Relaxed structures: P21/c HfO2(10-1) on P4/mmm K2PtCl4(111)

2 cells of HfO2(10-1) on 1 of K2PtCl4(111), with [111] along [01-1]; the film is strained by −4.6% and −4.8% in the plane and +6.0% along its normal. The learned potential PET-MAD placed the film on the substrate, for up to three pairs of terminations. DFT then relaxed up to 6 Å on each side of the interface, with the rest of the substrate held and the rest of the film rigid, and the same atoms of each slab alone.

The interface (24 Cl, 40 Hf, 12 K, 80 O and 6 Pt atoms), relaxed in r2SCAN+rVV10:
162
Lattice="8.063 0 0 -2.033 7.8024 0 0 0 53.76" pbc="T T F"
Cl 6.69 1.055 6.748
Cl 1.508 1.761 8.149
K 4.214 0.005 8.223
K 7.082 3.722 8.224
Cl 4.701 5.896 8.156
Pt -1.961 7.745 8.164
Cl -0.469 6.593 9.525
Cl 4.654 2.632 9.892
K 2.05 1.492 11.309
Pt 6.088 1.526 11.335
Cl -0.552 3.355 11.33
K 5.1 5.441 11.312
Cl 2.643 7.49 11.33
Cl 7.514 0.424 12.787
Cl 2.651 4.183 12.979
Cl 2.651 1.258 14.447
K 0.035 3.089 14.447
Pt 4.066 3.089 14.447
Cl 5.481 4.92 14.447
K 3.05 6.99 14.447
Cl 5.481 1.995 15.916
Cl 0.618 5.754 16.108
K 3.05 0.759 17.576
Cl 0.618 2.829 17.576
Pt 2.033 4.66 17.576
K 6.064 4.66 17.576
Cl 3.448 6.491 17.576
Cl 3.448 3.566 19.045
Cl -1.415 7.325 19.237
Cl 6.693 4.377 20.622
Pt 0.044 6.211 20.649
Cl 3.471 0.255 20.672
K 1.028 2.288 20.731
K 4.082 6.234 20.744
Cl 1.501 5.106 22.064
Cl 6.679 1.058 22.522
K -0.982 3.959 23.666
K 4.078 0.201 23.79
Pt -1.957 7.716 23.925
Cl 1.383 1.813 24.027
Cl 4.642 5.905 24.004
Cl -0.28 6.53 24.968
O -0.72 3.319 26.056
O 2.504 7.339 26.151
Hf 0.522 1.953 26.92
O 2.613 1.663 26.958
Hf 3.578 5.884 26.986
O 5.654 5.596 27.083
O 3.935 3.809 27.229
O 0.844 0.008 27.426
Hf 0.894 7.505 27.418
Hf 5.967 3.622 27.491
O 1.701 5.584 27.773
O 6.77 1.703 27.859
O 1.08 3.077 28.435
O 4.082 6.953 28.538
Hf 3.1 2.621 28.789
Hf 6.124 6.539 28.884
O 3.934 0.646 28.985
O -1.099 4.541 29.056
O 5.108 2.86 29.43
O 0.106 6.744 29.412
Hf 0.941 4.827 29.545
Hf 5.964 0.936 29.567
O 2.874 4.365 29.928
O 7.886 0.452 30.01
O 2.184 1.744 30.486
O 5.205 5.648 30.54
Hf 3.127 0.021 31.023
Hf 6.151 3.916 31.036
O 0.201 3.571 31.157
O 3.196 7.475 31.167
O 6.422 1.877 31.5
O 1.381 5.763 31.481
Hf 0.471 1.542 31.612
Hf 3.484 5.433 31.607
O 4.464 3.732 32.156
O -0.584 7.634 32.156
O 3.78 1.149 32.599
O -1.268 5.051 32.599
Hf 5.684 0.604 33.116
Hf 0.636 4.506 33.116
O 1.506 2.553 33.261
O 4.521 6.454 33.261
O 7.713 0.876 33.586
O 2.665 4.777 33.586
Hf 3.535 2.825 33.732
Hf -1.513 6.726 33.732
O 5.438 2.28 34.25
O 0.39 6.181 34.25
O -0.292 3.599 34.693
O 2.722 7.5 34.693
Hf 0.71 1.892 35.21
Hf 3.725 5.793 35.21
O 2.816 1.543 35.356
O 5.831 5.444 35.356
O 3.978 3.759 35.677
O -1.07 7.66 35.677
Hf 6.085 3.41 35.823
Hf 1.037 7.311 35.823
O 7.089 1.704 36.341
O 2.041 5.605 36.341
O 1.357 3.022 36.785
O 4.372 6.923 36.785
Hf 3.26 2.477 37.302
Hf 6.276 6.378 37.302
O 4.13 0.524 37.447
O -0.917 4.425 37.447
O 5.29 2.748 37.771
O 0.242 6.649 37.771
Hf 6.16 0.796 37.917
Hf 1.112 4.697 37.917
O 0 0.251 38.436
O 3.015 4.152 38.436
O 2.333 1.57 38.878
O 5.348 5.472 38.878
Hf 6.349 3.765 39.396
Hf 1.302 7.666 39.396
O 0.393 3.416 39.541
O 3.408 7.317 39.541
O 6.603 1.731 39.863
O 1.555 5.632 39.863
Hf 0.647 1.381 40.008
Hf 3.662 5.282 40.008
O 4.666 3.576 40.527
O -0.382 7.478 40.527
O 3.982 0.993 40.97
O -1.066 4.894 40.97
Hf 5.875 0.482 41.52
Hf 0.827 4.383 41.52
O 1.673 2.422 41.638
O 4.688 6.324 41.638
O -0.143 0.712 41.956
O 2.872 4.613 41.956
Hf 3.737 2.664 42.11
Hf -1.31 6.565 42.11
O 5.651 2.21 42.606
O 0.604 6.111 42.606
O -0.041 3.516 43.191
O 2.974 7.417 43.191
Hf 0.888 1.741 43.549
Hf 3.903 5.642 43.549
O 2.967 1.415 43.7
O 5.982 5.316 43.7
O 4.138 3.606 44.127
O -0.91 7.508 44.127
Hf 6.272 3.308 44.316
Hf 1.224 7.209 44.316
O 7.181 1.433 44.59
O 2.133 5.334 44.59
O 1.401 2.63 45.31
O 4.416 6.531 45.31
Hf 3.484 2.428 45.704
Hf -1.564 6.329 45.704
O 4.166 0.477 45.889
O -0.882 4.378 45.889
Hf 6.252 0.604 46.089
O 5.476 2.557 46.123
Hf 1.204 4.505 46.089
O 0.428 6.458 46.123
O 2.807 3.796 47.016
O 5.822 7.698 47.016

The strained slab of P21/c HfO2(10-1) alone (40 Hf and 80 O atoms), relaxed in r2SCAN+rVV10:
120
Lattice="8.063 0 0 -2.033 7.8024 0 0 0 34.56" pbc="T T F"
O -0.563 3.318 6.826
O 2.452 7.219 6.826
O 2.606 1.681 7.727
Hf 0.527 1.94 7.744
O 5.621 5.582 7.727
Hf 3.542 5.841 7.744
O 3.946 3.787 7.961
O -1.102 7.689 7.961
Hf 6.01 3.621 8.137
Hf 0.962 7.522 8.138
O 6.734 1.664 8.541
O 1.686 5.565 8.541
O 1.084 3.044 9.256
O 4.099 6.945 9.256
Hf 3.134 2.638 9.528
Hf 6.149 6.539 9.528
O 3.962 0.651 9.717
O -1.085 4.552 9.717
O 5.15 2.863 10.146
O 0.102 6.764 10.146
Hf 5.991 0.936 10.293
Hf 0.943 4.837 10.293
O -0.119 0.484 10.649
O 2.896 4.386 10.649
O 2.228 1.76 11.239
O 5.243 5.661 11.239
Hf 3.15 0.024 11.74
Hf 6.165 3.925 11.74
O 0.208 3.577 11.884
O 3.223 7.478 11.884
O 6.455 1.868 12.207
O 1.407 5.769 12.207
Hf 0.501 1.541 12.319
Hf 3.516 5.443 12.319
O 4.487 3.737 12.872
O -0.561 7.638 12.872
O 3.804 1.154 13.316
O -1.244 5.055 13.316
Hf 5.707 0.609 13.832
Hf 0.659 4.51 13.832
O 1.529 2.557 13.977
O 4.544 6.459 13.977
O 7.736 0.88 14.302
O 2.688 4.781 14.302
Hf 3.558 2.829 14.448
Hf -1.49 6.73 14.448
O 5.461 2.284 14.967
O 0.413 6.185 14.967
O -0.269 3.604 15.409
O 2.746 7.505 15.409
Hf 0.733 1.897 15.927
Hf 3.748 5.798 15.927
O 2.84 1.548 16.072
O 5.854 5.449 16.072
O 4.001 3.764 16.394
O -1.047 7.665 16.394
Hf 6.108 3.414 16.539
Hf 1.06 7.316 16.539
O 7.112 1.708 17.058
O 2.064 5.61 17.058
O 1.38 3.026 17.501
O 4.396 6.928 17.501
Hf 3.284 2.482 18.018
Hf 6.299 6.383 18.018
O 4.154 0.529 18.163
O -0.894 4.43 18.163
O 5.313 2.753 18.488
O 0.265 6.654 18.488
Hf 6.183 0.801 18.634
Hf 1.135 4.702 18.634
O 0.023 0.256 19.153
O 3.038 4.157 19.153
O 2.356 1.575 19.595
O 5.371 5.476 19.595
Hf 6.373 3.769 20.112
Hf 1.325 7.67 20.112
O 0.417 3.42 20.258
O 3.431 7.322 20.258
O 6.626 1.735 20.58
O 1.578 5.636 20.58
Hf 0.67 1.386 20.725
Hf 3.685 5.287 20.725
O 4.689 3.581 21.244
O -0.359 7.482 21.244
O 4.005 0.998 21.687
O -1.043 4.899 21.687
Hf 5.898 0.486 22.236
Hf 0.85 4.388 22.236
O 1.696 2.427 22.355
O 4.711 6.328 22.355
O -0.12 0.716 22.673
O 2.895 4.617 22.673
Hf 3.761 2.668 22.826
Hf -1.287 6.57 22.826
O 5.675 2.214 23.323
O 0.627 6.116 23.323
O -0.018 3.52 23.908
O 2.997 7.421 23.908
Hf 0.911 1.745 24.265
Hf 3.926 5.646 24.265
O 2.991 1.419 24.417
O 6.005 5.321 24.417
O 4.161 3.611 24.843
O -0.887 7.512 24.843
Hf 6.295 3.313 25.032
Hf 1.247 7.214 25.032
O 7.204 1.437 25.307
O 2.156 5.338 25.307
O 1.424 2.634 26.027
O 4.439 6.535 26.027
Hf 3.507 2.432 26.42
Hf -1.541 6.333 26.42
O 4.189 0.482 26.605
O -0.859 4.383 26.605
Hf 6.276 0.609 26.805
O 5.5 2.562 26.839
Hf 1.227 4.51 26.805
O 0.451 6.463 26.839
O 2.83 3.801 27.733
O 5.845 7.702 27.733
